Relaxed surfaces of Mn3Co4Ga (I4/mmm)

Miller indices refer to the conventional cell with roughly a = 4.0 Å, c = 11.5 Å. A slab's termination, or an adsorbate's site, needn't be the most stable one. Unless it was free, the lattice is the bulk crystal's, which may come from another functional.

A (100) slab (20 Co, 5 Ga and 15 Mn atoms, net moment 75.2 μB), relaxed in r2SCAN:
40
Lattice="4.0028 0 0 0 11.4168 0 0 0 22.2857" pbc="T T F"
Co 2.001 1.462 7.033
Co 2.001 9.955 7.033
Co 2.001 4.339 7.1
Co 2.001 7.078 7.1
Mn 0 0 7.189
Mn 0 2.919 7.151
Ga 0 5.708 7.171
Mn 0 8.498 7.151
Ga 2.001 0 9.145
Co 0 1.454 9.12
Mn 2.001 2.844 9.103
Co 0 4.264 9.142
Co 0 7.153 9.142
Mn 2.001 8.573 9.103
Co 0 9.963 9.12
Mn 2.001 5.708 9.155
Mn 0 0 11.143
Co 2.001 1.464 11.143
Mn 0 2.863 11.143
Co 2.001 4.24 11.143
Ga 0 5.708 11.143
Co 2.001 7.177 11.143
Mn 0 8.553 11.143
Co 2.001 9.953 11.143
Ga 2.001 0 13.141
Co 0 4.264 13.144
Mn 2.001 5.708 13.131
Co 0 7.153 13.144
Co 0 1.454 13.166
Mn 2.001 2.844 13.183
Mn 2.001 8.573 13.183
Co 0 9.963 13.166
Mn 0 0 15.097
Mn 0 2.919 15.134
Ga 0 5.708 15.115
Mn 0 8.498 15.134
Co 2.001 4.339 15.186
Co 2.001 7.078 15.186
Co 2.001 1.462 15.253
Co 2.001 9.955 15.253

A (100) slab with C added as an adsorbate (1 C, 40 Co, 10 Ga and 30 Mn atoms, net moment 148.9 μB), relaxed in r2SCAN with the first 48 atoms held:
81
Lattice="8.0057 0 0 0 11.4168 0 0 0 22.2857" pbc="T T F"
Co 2.001 1.462 5.783
Co 6.004 1.462 5.783
Co 2.001 4.339 5.85
Co 6.004 4.339 5.85
Co 2.001 7.078 5.85
Co 6.004 7.078 5.85
Co 2.001 9.955 5.783
Co 6.004 9.955 5.783
Mn 0 0 5.939
Mn 4.003 0 5.939
Mn 0 2.919 5.901
Mn 4.003 2.919 5.901
Ga 0 5.708 5.921
Ga 4.003 5.708 5.921
Mn 0 8.498 5.901
Mn 4.003 8.498 5.901
Ga 2.001 0 7.895
Ga 6.004 0 7.895
Co 0 1.454 7.87
Co 4.003 1.454 7.87
Mn 2.001 2.844 7.853
Mn 6.004 2.844 7.853
Co 0 4.264 7.892
Co 4.003 4.264 7.892
Mn 2.001 5.708 7.905
Mn 6.004 5.708 7.905
Co 0 7.153 7.892
Co 4.003 7.153 7.892
Mn 2.001 8.573 7.853
Mn 6.004 8.573 7.853
Co 0 9.963 7.87
Co 4.003 9.963 7.87
Mn 0 0 9.893
Mn 4.003 0 9.893
Co 2.001 1.464 9.893
Co 6.004 1.464 9.893
Mn 0 2.863 9.893
Mn 4.003 2.863 9.893
Co 2.001 4.24 9.893
Co 6.004 4.24 9.893
Ga 0 5.708 9.893
Ga 4.003 5.708 9.893
Co 2.001 7.177 9.893
Co 6.004 7.177 9.893
Mn 0 8.553 9.893
Mn 4.003 8.553 9.893
Co 2.001 9.953 9.893
Co 6.004 9.953 9.893
Ga 2 0 11.828
Ga 6.003 0 11.919
Co 0.014 1.447 11.944
Co 3.987 1.447 11.945
Mn 6.003 2.835 11.946
Mn 2 2.875 11.891
Co 4.007 4.265 11.896
Co 8 4.265 11.896
Mn 2.001 5.708 11.876
Mn 6.003 5.708 11.876
Co 4.007 7.152 11.896
Co 8 7.152 11.896
Mn 2 8.542 11.891
Mn 6.003 8.582 11.946
Co 0.014 9.97 11.944
Co 3.987 9.97 11.945
Mn 0.041 0 13.937
Mn 3.956 0 13.938
Co 1.999 1.546 13.945
Mn 4.016 2.928 13.9
Mn 7.99 2.927 13.9
Co 2 4.323 13.928
Co 6.003 4.349 13.936
Ga 0.009 5.708 13.868
Ga 3.991 5.708 13.868
Co 2 7.094 13.928
Co 6.003 7.068 13.936
Mn 4.016 8.489 13.9
Mn 7.99 8.49 13.9
Co 1.999 9.871 13.945
Co 6.002 1.435 14.024
Co 6.002 9.982 14.024
C 1.995 0 14.787

A (100) slab with C added as an adsorbate (1 C, 40 Co, 10 Ga and 30 Mn atoms, net moment 148.9 μB), relaxed in r2SCAN with the first 48 atoms held:
81
Lattice="8.0057 0 0 0 11.4168 0 0 0 22.2857" pbc="T T F"
Co 2.001 1.462 5.783
Co 6.004 1.462 5.783
Co 2.001 4.339 5.85
Co 6.004 4.339 5.85
Co 2.001 7.078 5.85
Co 6.004 7.078 5.85
Co 2.001 9.955 5.783
Co 6.004 9.955 5.783
Mn 0 0 5.939
Mn 4.003 0 5.939
Mn 0 2.919 5.901
Mn 4.003 2.919 5.901
Ga 0 5.708 5.921
Ga 4.003 5.708 5.921
Mn 0 8.498 5.901
Mn 4.003 8.498 5.901
Ga 2.001 0 7.895
Ga 6.004 0 7.895
Co 0 1.454 7.87
Co 4.003 1.454 7.87
Mn 2.001 2.844 7.853
Mn 6.004 2.844 7.853
Co 0 4.264 7.892
Co 4.003 4.264 7.892
Mn 2.001 5.708 7.905
Mn 6.004 5.708 7.905
Co 0 7.153 7.892
Co 4.003 7.153 7.892
Mn 2.001 8.573 7.853
Mn 6.004 8.573 7.853
Co 0 9.963 7.87
Co 4.003 9.963 7.87
Mn 0 0 9.893
Mn 4.003 0 9.893
Co 2.001 1.464 9.893
Co 6.004 1.464 9.893
Mn 0 2.863 9.893
Mn 4.003 2.863 9.893
Co 2.001 4.24 9.893
Co 6.004 4.24 9.893
Ga 0 5.708 9.893
Ga 4.003 5.708 9.893
Co 2.001 7.177 9.893
Co 6.004 7.177 9.893
Mn 0 8.553 9.893
Mn 4.003 8.553 9.893
Co 2.001 9.953 9.893
Co 6.004 9.953 9.893
Ga 2.001 0.019 11.789
Mn 2.001 5.684 11.832
Ga 6.004 0.004 11.892
Co 4.008 1.465 11.905
Co 8 1.465 11.906
Mn 2.001 2.837 11.924
Mn 6.004 2.85 11.934
Co 0.003 4.25 11.896
Co 3.999 4.251 11.896
Mn 6.004 5.708 11.898
Co 0.007 7.152 11.926
Co 3.994 7.151 11.926
Mn 2.001 8.579 11.949
Co 4.005 9.975 11.928
Co 8.003 9.975 11.928
Mn 6.004 8.573 11.95
Mn 4.118 0.053 13.867
Mn 7.889 0.052 13.867
Mn 0.036 2.906 13.918
Mn 3.966 2.906 13.918
Co 2.001 4.354 13.862
Ga 4.053 5.677 13.881
Ga 7.954 5.677 13.881
Co 2.001 6.872 13.923
Mn 0.026 8.525 13.935
Mn 3.974 8.524 13.935
Co 2.001 10.323 13.933
Co 2.001 1.321 13.991
Co 6.004 1.527 14.001
Co 6.004 4.295 13.97
Co 6.004 7.106 13.971
Co 6.003 9.936 14.022
C 2 8.613 14.27

A (100) slab (40 Co, 10 Ga and 30 Mn atoms, net moment 150.7 μB), relaxed in r2SCAN with the first 48 atoms held:
80
Lattice="8.0057 0 0 0 11.4168 0 0 0 22.2857" pbc="T T F"
Co 2.001 1.462 5.783
Co 6.004 1.462 5.783
Co 2.001 4.339 5.85
Co 6.004 4.339 5.85
Co 2.001 7.078 5.85
Co 6.004 7.078 5.85
Co 2.001 9.955 5.783
Co 6.004 9.955 5.783
Mn 0 0 5.939
Mn 4.003 0 5.939
Mn 0 2.919 5.901
Mn 4.003 2.919 5.901
Ga 0 5.708 5.921
Ga 4.003 5.708 5.921
Mn 0 8.498 5.901
Mn 4.003 8.498 5.901
Ga 2.001 0 7.895
Ga 6.004 0 7.895
Co 0 1.454 7.87
Co 4.003 1.454 7.87
Mn 2.001 2.844 7.853
Mn 6.004 2.844 7.853
Co 0 4.264 7.892
Co 4.003 4.264 7.892
Mn 2.001 5.708 7.905
Mn 6.004 5.708 7.905
Co 0 7.153 7.892
Co 4.003 7.153 7.892
Mn 2.001 8.573 7.853
Mn 6.004 8.573 7.853
Co 0 9.963 7.87
Co 4.003 9.963 7.87
Mn 0 0 9.893
Mn 4.003 0 9.893
Co 2.001 1.464 9.893
Co 6.004 1.464 9.893
Mn 0 2.863 9.893
Mn 4.003 2.863 9.893
Co 2.001 4.24 9.893
Co 6.004 4.24 9.893
Ga 0 5.708 9.893
Ga 4.003 5.708 9.893
Co 2.001 7.177 9.893
Co 6.004 7.177 9.893
Mn 0 8.553 9.893
Mn 4.003 8.553 9.893
Co 2.001 9.953 9.893
Co 6.004 9.953 9.893
Ga 2.001 0 11.828
Ga 6.004 0 11.888
Co 0.001 1.458 11.908
Co 4.002 1.458 11.908
Mn 2.001 2.845 11.934
Mn 6.004 2.845 11.939
Co 0.001 4.258 11.904
Co 4.002 4.258 11.904
Mn 2.001 5.709 11.876
Mn 6.004 5.708 11.887
Co 0.001 7.159 11.904
Co 4.002 7.159 11.904
Mn 2.001 8.572 11.934
Mn 6.004 8.572 11.938
Co 0.001 9.959 11.908
Co 4.002 9.959 11.908
Mn 4.041 0 13.852
Mn 7.968 0 13.852
Mn 0.009 2.901 13.91
Mn 3.994 2.901 13.91
Co 2.001 4.337 13.93
Co 6.004 4.329 13.948
Ga 4.008 5.709 13.872
Ga 8.001 5.709 13.872
Co 2.001 7.08 13.93
Co 6.004 7.088 13.948
Mn 0.009 8.515 13.909
Mn 3.994 8.515 13.909
Co 2.001 1.359 14.009
Co 6.004 1.457 13.989
Co 6.004 9.96 13.988
Co 2.001 10.058 14.009
